Relaxed structures from a DFT study of Cl2 adsorbed on hydroxylated wurtzite ZnO(10-10), with 3.0 terminal OH, 3.0 bridging OH and 3.0 H2O per nm²

They can include metastable forms and reference structures, such as a clean host or a free molecule. Learned potentials proposed many of the starting structures, and made any amorphous part.

A slab (Cl2H32O80Zn64), relaxed in r2SCAN+rVV10 with the first 88 atoms held:
178
Lattice="12.9027 0 0 0 10.3924 0 0 0 31" pbc="T T F"
H 1.854 4.167 5.003
H 8.318 4.17 5.008
H 1.847 9.373 5
H 8.319 9.37 5.009
H 6.069 4.037 5.57
H 12.515 4.037 5.569
H 6.075 9.238 5.571
H 12.517 9.236 5.568
O 1.286 4.003 5.761
O 5.088 4.026 5.765
O 7.744 4.007 5.762
O 11.533 4.026 5.764
O 1.282 9.206 5.76
O 5.092 9.226 5.764
O 7.747 9.205 5.763
O 11.533 9.224 5.76
H 4.942 3.122 6.176
H 11.389 3.121 6.174
H 4.946 8.321 6.171
H 11.388 8.32 6.169
H 1.544 2.453 6.562
H 7.999 2.456 6.565
H 1.546 7.647 6.561
H 8.002 7.651 6.565
O 4.84 1.925 7.349
O 11.291 1.925 7.347
Zn 1.596 5.087 7.326
Zn 8.048 5.091 7.327
O 4.841 7.121 7.347
O 11.292 7.121 7.347
Zn 1.595 10.286 7.326
Zn 8.048 10.287 7.33
Zn 4.858 0.016 7.388
Zn 11.307 0.016 7.384
O 1.598 1.899 7.387
O 8.049 1.902 7.389
Zn 4.857 5.213 7.388
Zn 11.308 5.212 7.388
O 1.599 7.095 7.386
O 8.051 7.097 7.39
Zn 3.285 2.573 8.286
Zn 6.37 2.577 8.334
Zn 9.738 2.574 8.288
Zn 12.822 2.575 8.333
O 3.223 4.545 8.29
O 9.675 4.546 8.292
Zn 3.287 7.769 8.285
Zn 6.372 7.772 8.333
Zn 9.739 7.77 8.288
Zn 12.823 7.772 8.332
O 3.223 9.742 8.289
O 9.676 9.742 8.292
O 0.008 4.541 8.365
O 6.46 4.542 8.366
O 0.007 9.737 8.365
O 6.46 9.737 8.367
O 3.217 1.942 10.145
O 9.669 1.943 10.146
O 3.217 7.139 10.144
O 9.669 7.139 10.147
O 0 1.941 10.18
O 6.451 1.942 10.181
Zn 0.002 5.164 10.217
Zn 3.221 5.161 10.169
Zn 6.453 5.164 10.218
Zn 9.673 5.161 10.171
O 0 7.138 10.18
O 6.451 7.138 10.181
Zn 0.001 10.359 10.217
Zn 3.221 10.357 10.169
Zn 6.452 10.36 10.218
Zn 9.673 10.357 10.171
Zn 1.617 2.58 11.08
Zn 4.825 2.575 11.082
Zn 8.068 2.58 11.08
Zn 11.278 2.576 11.082
O 1.624 4.546 11.136
O 4.824 4.545 11.131
O 8.075 4.546 11.136
O 11.277 4.545 11.132
Zn 1.617 7.777 11.079
Zn 4.826 7.771 11.081
Zn 8.068 7.777 11.08
Zn 11.279 7.772 11.082
O 1.623 9.742 11.136
O 4.824 9.74 11.131
O 8.075 9.743 11.136
O 11.276 9.74 11.132
O 1.6 7.159 12.949
O 1.593 1.963 12.957
O 4.837 1.959 12.954
O 8.052 1.959 12.953
O 11.296 1.958 12.962
Zn 1.611 5.191 12.987
Zn 4.835 5.185 12.984
Zn 8.055 5.193 12.985
Zn 11.294 5.181 12.986
O 4.84 7.156 12.954
O 8.049 7.162 12.95
O 11.292 7.156 12.959
Zn 1.615 10.387 12.987
Zn 4.847 10.379 12.982
Zn 8.07 10.383 12.992
Zn 11.291 10.379 12.987
Zn 3.214 2.587 13.878
Zn 6.445 2.583 13.902
Zn 9.67 2.572 13.882
Zn 12.9 2.573 13.933
O 0.008 4.548 13.918
O 9.667 4.543 13.884
O 3.22 4.558 13.907
O 6.45 4.559 13.922
Zn 0.002 7.779 13.91
Zn 3.216 7.78 13.881
Zn 6.446 7.775 13.913
Zn 9.666 7.789 13.871
O 0.005 9.758 13.924
O 3.228 9.752 13.896
O 6.461 9.752 13.922
O 9.68 9.763 13.934
Zn 3.321 0.005 15.74
O 3.201 1.967 15.725
O 9.658 1.952 15.742
Zn 9.727 5.186 15.723
O 3.205 7.153 15.724
O 9.629 7.15 15.711
O 6.435 1.958 15.773
O 12.884 1.957 15.827
Zn 3.294 5.191 15.758
Zn 6.369 5.193 15.78
Zn 12.857 5.184 15.773
O 0.013 7.155 15.78
O 6.435 7.163 15.788
Zn 6.387 10.378 15.779
Zn 9.74 10.391 15.792
Zn 12.861 10.38 15.783
Zn 8.044 2.521 16.736
Zn 4.811 2.632 16.699
Zn 11.255 2.647 16.7
O 1.618 4.512 16.71
O 4.83 4.538 16.732
O 8.059 4.517 16.678
O 11.28 4.558 16.67
Zn 11.259 7.724 16.675
Zn 4.804 7.827 16.704
O 1.647 9.715 16.66
O 4.843 9.734 16.727
O 8.069 9.707 16.714
O 11.298 9.661 16.685
Zn 1.622 2.506 16.791
Zn 1.622 7.714 16.777
Zn 8.053 7.696 16.77
H 1.659 5.07 17.533
H 8.107 5.075 17.504
H 1.696 10.25 17.497
H 8.098 10.256 17.54
H 4.765 0.541 17.909
H 4.725 5.743 17.925
H 11.146 5.666 17.884
O 1.988 1.409 18.323
O 4.619 1.445 18.316
O 8.315 1.464 18.33
O 1.929 6.632 18.333
O 4.574 6.648 18.325
O 8.343 6.591 18.317
O 11.008 6.57 18.303
H 3.633 1.448 18.51
H 10.033 6.594 18.514
H 3.588 6.66 18.515
H 9.817 1.788 18.591
O 10.812 2.018 18.556
H 11.271 1.196 18.794
Cl 12.17 9.613 18.766
H 1.464 1.5 19.124
H 7.713 1.635 19.061
H 7.773 6.747 19.075
H 1.396 6.849 19.104
Cl 0.262 9.516 20.638

A slab (Cl2H32O80Zn64), relaxed in r2SCAN+rVV10 with the first 88 atoms held:
178
Lattice="12.9027 0 0 0 10.3924 0 0 0 31" pbc="T T F"
H 1.854 4.167 5.003
H 8.318 4.17 5.008
H 1.847 9.373 5
H 8.319 9.37 5.009
H 6.069 4.037 5.57
H 12.515 4.037 5.569
H 6.075 9.238 5.571
H 12.517 9.236 5.568
O 1.286 4.003 5.761
O 5.088 4.026 5.765
O 7.744 4.007 5.762
O 11.533 4.026 5.764
O 1.282 9.206 5.76
O 5.092 9.226 5.764
O 7.747 9.205 5.763
O 11.533 9.224 5.76
H 4.942 3.122 6.176
H 11.389 3.121 6.174
H 4.946 8.321 6.171
H 11.388 8.32 6.169
H 1.544 2.453 6.562
H 7.999 2.456 6.565
H 1.546 7.647 6.561
H 8.002 7.651 6.565
O 4.84 1.925 7.349
O 11.291 1.925 7.347
Zn 1.596 5.087 7.326
Zn 8.048 5.091 7.327
O 4.841 7.121 7.347
O 11.292 7.121 7.347
Zn 1.595 10.286 7.326
Zn 8.048 10.287 7.33
Zn 4.858 0.016 7.388
Zn 11.307 0.016 7.384
O 1.598 1.899 7.387
O 8.049 1.902 7.389
Zn 4.857 5.213 7.388
Zn 11.308 5.212 7.388
O 1.599 7.095 7.386
O 8.051 7.097 7.39
Zn 3.285 2.573 8.286
Zn 6.37 2.577 8.334
Zn 9.738 2.574 8.288
Zn 12.822 2.575 8.333
O 3.223 4.545 8.29
O 9.675 4.546 8.292
Zn 3.287 7.769 8.285
Zn 6.372 7.772 8.333
Zn 9.739 7.77 8.288
Zn 12.823 7.772 8.332
O 3.223 9.742 8.289
O 9.676 9.742 8.292
O 0.008 4.541 8.365
O 6.46 4.542 8.366
O 0.007 9.737 8.365
O 6.46 9.737 8.367
O 3.217 1.942 10.145
O 9.669 1.943 10.146
O 3.217 7.139 10.144
O 9.669 7.139 10.147
O 0 1.941 10.18
O 6.451 1.942 10.181
Zn 0.002 5.164 10.217
Zn 3.221 5.161 10.169
Zn 6.453 5.164 10.218
Zn 9.673 5.161 10.171
O 0 7.138 10.18
O 6.451 7.138 10.181
Zn 0.001 10.359 10.217
Zn 3.221 10.357 10.169
Zn 6.452 10.36 10.218
Zn 9.673 10.357 10.171
Zn 1.617 2.58 11.08
Zn 4.825 2.575 11.082
Zn 8.068 2.58 11.08
Zn 11.278 2.576 11.082
O 1.624 4.546 11.136
O 4.824 4.545 11.131
O 8.075 4.546 11.136
O 11.277 4.545 11.132
Zn 1.617 7.777 11.079
Zn 4.826 7.771 11.081
Zn 8.068 7.777 11.08
Zn 11.279 7.772 11.082
O 1.623 9.742 11.136
O 4.824 9.74 11.131
O 8.075 9.743 11.136
O 11.276 9.74 11.132
O 1.596 1.963 12.952
O 4.84 1.96 12.956
O 8.047 1.961 12.952
O 11.297 1.958 12.956
Zn 1.61 5.191 12.988
Zn 4.837 5.183 12.984
Zn 8.051 5.194 12.983
Zn 11.296 5.185 12.982
O 1.598 7.16 12.953
O 4.844 7.156 12.955
O 8.051 7.162 12.954
O 11.297 7.158 12.96
Zn 1.607 10.386 12.99
Zn 4.839 10.38 12.985
Zn 8.059 10.386 12.99
Zn 11.295 10.379 12.986
Zn 3.215 2.584 13.878
Zn 6.447 2.58 13.914
Zn 9.669 2.576 13.873
Zn 12.901 2.579 13.92
O 9.668 4.549 13.88
O 0.004 4.557 13.925
O 3.22 4.557 13.905
O 6.451 4.558 13.925
Zn 0.001 7.779 13.921
Zn 3.218 7.781 13.876
Zn 6.449 7.778 13.916
Zn 9.671 7.785 13.874
O 0.002 9.756 13.936
O 3.22 9.753 13.904
O 6.453 9.754 13.927
O 9.674 9.756 13.906
O 3.206 1.96 15.724
O 9.663 1.959 15.724
Zn 9.723 5.192 15.711
O 3.215 7.158 15.722
O 9.665 7.157 15.724
O 6.444 1.964 15.791
O 12.895 1.969 15.8
Zn 3.299 5.194 15.753
Zn 6.376 5.188 15.783
Zn 12.847 5.189 15.782
O 0.003 7.161 15.801
O 6.453 7.159 15.792
Zn 3.297 10.388 15.752
Zn 6.382 10.384 15.786
Zn 9.755 10.386 15.755
Zn 12.833 10.387 15.798
Zn 4.811 2.63 16.701
Zn 11.264 2.635 16.706
O 1.617 4.516 16.696
O 4.832 4.538 16.731
O 8.067 4.512 16.684
O 11.265 4.548 16.688
Zn 4.82 7.829 16.701
Zn 11.27 7.823 16.699
O 1.617 9.715 16.701
O 4.832 9.737 16.73
O 8.07 9.71 16.695
O 11.283 9.73 16.744
Zn 1.621 2.511 16.772
Zn 8.07 2.505 16.756
Zn 1.631 7.709 16.769
Zn 8.074 7.705 16.762
H 1.681 5.074 17.518
H 8.123 5.066 17.507
H 1.666 10.268 17.527
H 8.119 10.267 17.518
H 11.131 5.658 17.759
H 4.728 0.544 17.917
H 11.181 0.555 17.932
H 4.754 5.74 17.914
O 1.931 1.425 18.329
O 4.578 1.448 18.322
O 8.377 1.426 18.323
O 11.027 1.46 18.328
O 11.03 6.541 18.274
O 1.984 6.626 18.318
O 4.616 6.645 18.323
O 8.4 6.613 18.32
H 3.592 1.459 18.509
H 10.043 1.468 18.518
H 10.048 6.58 18.493
H 3.632 6.658 18.519
H 1.393 1.648 19.095
H 7.807 1.59 19.079
H 1.398 6.719 19.074
H 7.842 6.772 19.085
Cl 12.407 4.943 19.869
Cl 0.673 3.63 20.862

A slab (Cl2H32O80Zn64), relaxed in r2SCAN+rVV10 with the first 88 atoms held:
178
Lattice="12.9027 0 0 0 10.3924 0 0 0 31" pbc="T T F"
H 1.854 4.167 5.003
H 8.318 4.17 5.008
H 1.847 9.373 5
H 8.319 9.37 5.009
H 6.069 4.037 5.57
H 12.515 4.037 5.569
H 6.075 9.238 5.571
H 12.517 9.236 5.568
O 1.286 4.003 5.761
O 5.088 4.026 5.765
O 7.744 4.007 5.762
O 11.533 4.026 5.764
O 1.282 9.206 5.76
O 5.092 9.226 5.764
O 7.747 9.205 5.763
O 11.533 9.224 5.76
H 4.942 3.122 6.176
H 11.389 3.121 6.174
H 4.946 8.321 6.171
H 11.388 8.32 6.169
H 1.544 2.453 6.562
H 7.999 2.456 6.565
H 1.546 7.647 6.561
H 8.002 7.651 6.565
O 4.84 1.925 7.349
O 11.291 1.925 7.347
Zn 1.596 5.087 7.326
Zn 8.048 5.091 7.327
O 4.841 7.121 7.347
O 11.292 7.121 7.347
Zn 1.595 10.286 7.326
Zn 8.048 10.287 7.33
Zn 4.858 0.016 7.388
Zn 11.307 0.016 7.384
O 1.598 1.899 7.387
O 8.049 1.902 7.389
Zn 4.857 5.213 7.388
Zn 11.308 5.212 7.388
O 1.599 7.095 7.386
O 8.051 7.097 7.39
Zn 3.285 2.573 8.286
Zn 6.37 2.577 8.334
Zn 9.738 2.574 8.288
Zn 12.822 2.575 8.333
O 3.223 4.545 8.29
O 9.675 4.546 8.292
Zn 3.287 7.769 8.285
Zn 6.372 7.772 8.333
Zn 9.739 7.77 8.288
Zn 12.823 7.772 8.332
O 3.223 9.742 8.289
O 9.676 9.742 8.292
O 0.008 4.541 8.365
O 6.46 4.542 8.366
O 0.007 9.737 8.365
O 6.46 9.737 8.367
O 3.217 1.942 10.145
O 9.669 1.943 10.146
O 3.217 7.139 10.144
O 9.669 7.139 10.147
O 0 1.941 10.18
O 6.451 1.942 10.181
Zn 0.002 5.164 10.217
Zn 3.221 5.161 10.169
Zn 6.453 5.164 10.218
Zn 9.673 5.161 10.171
O 0 7.138 10.18
O 6.451 7.138 10.181
Zn 0.001 10.359 10.217
Zn 3.221 10.357 10.169
Zn 6.452 10.36 10.218
Zn 9.673 10.357 10.171
Zn 1.617 2.58 11.08
Zn 4.825 2.575 11.082
Zn 8.068 2.58 11.08
Zn 11.278 2.576 11.082
O 1.624 4.546 11.136
O 4.824 4.545 11.131
O 8.075 4.546 11.136
O 11.277 4.545 11.132
Zn 1.617 7.777 11.079
Zn 4.826 7.771 11.081
Zn 8.068 7.777 11.08
Zn 11.279 7.772 11.082
O 1.623 9.742 11.136
O 4.824 9.74 11.131
O 8.075 9.743 11.136
O 11.276 9.74 11.132
O 8.047 1.966 12.948
O 11.291 1.956 12.949
Zn 8.07 0 12.981
O 1.605 1.96 12.952
O 4.837 1.959 12.953
Zn 1.622 5.197 12.988
Zn 4.825 5.187 12.988
Zn 8.043 5.197 12.98
Zn 11.284 5.193 12.973
O 1.619 7.166 12.974
O 4.833 7.159 12.966
O 8.054 7.163 12.95
O 11.31 7.164 12.967
Zn 1.619 10.379 12.995
Zn 4.834 10.375 12.986
Zn 11.297 10.377 12.981
Zn 3.221 2.605 13.871
Zn 6.445 2.583 13.906
Zn 9.667 2.576 13.87
Zn 12.899 2.586 13.893
O 9.664 4.549 13.871
O -0.001 4.564 13.898
O 6.442 4.56 13.918
Zn 0.013 7.773 13.935
Zn 3.233 7.758 13.943
Zn 6.449 7.786 13.914
Zn 9.671 7.79 13.869
O 0.003 9.745 13.92
O 3.223 9.729 13.91
O 6.464 9.76 13.899
O 9.678 9.759 13.904
O 3.217 4.582 13.951
Zn 3.334 0.002 15.749
O 3.23 1.963 15.704
O 9.654 1.959 15.717
Zn 9.707 5.193 15.7
Zn 12.825 5.189 15.744
O 9.681 7.156 15.713
Zn 6.431 0.013 15.752
Zn 12.802 0 15.77
O 6.457 1.985 15.783
O 12.863 1.965 15.761
Zn 3.279 5.179 15.83
Zn 6.371 5.196 15.77
O 0.049 7.161 15.845
O 3.235 7.151 15.839
O 6.455 7.162 15.774
Zn 9.755 10.387 15.754
O 1.6 9.773 16.636
Zn 1.609 2.45 16.706
Zn 4.822 2.613 16.713
Zn 11.254 2.633 16.692
O 1.577 4.46 16.651
O 8.061 4.522 16.679
O 11.257 4.548 16.677
Zn 8.075 7.692 16.749
Zn 11.273 7.818 16.708
O 8.086 9.701 16.689
O 11.28 9.721 16.74
O 4.891 9.76 16.669
Zn 8.072 2.518 16.764
O 4.841 4.53 16.759
Zn 1.662 7.8 16.765
Zn 4.859 7.864 16.799
H 8.131 5.094 17.494
H 1.685 10.271 17.493
H 8.127 10.253 17.514
H 1.341 4.744 17.568
H 11.095 5.636 17.725
H 4.746 0.533 17.934
H 11.187 0.556 17.932
H 4.985 5.628 17.886
O 4.585 1.439 18.322
O 8.386 1.429 18.319
O 1.95 1.461 18.302
O 11.028 1.464 18.317
O 5.183 6.535 18.31
O 11.037 6.518 18.26
O 8.427 6.606 18.305
H 3.598 1.441 18.513
H 10.043 1.467 18.509
H 10.064 6.579 18.511
O 0.573 5.35 18.955
H 12.579 5.744 18.95
H 4.512 6.745 18.977
H 7.791 6.713 19.018
Cl 1.626 6.824 19.025
H 1.397 1.619 19.071
H 7.82 1.583 19.08
Cl 3.187 8.709 19.11
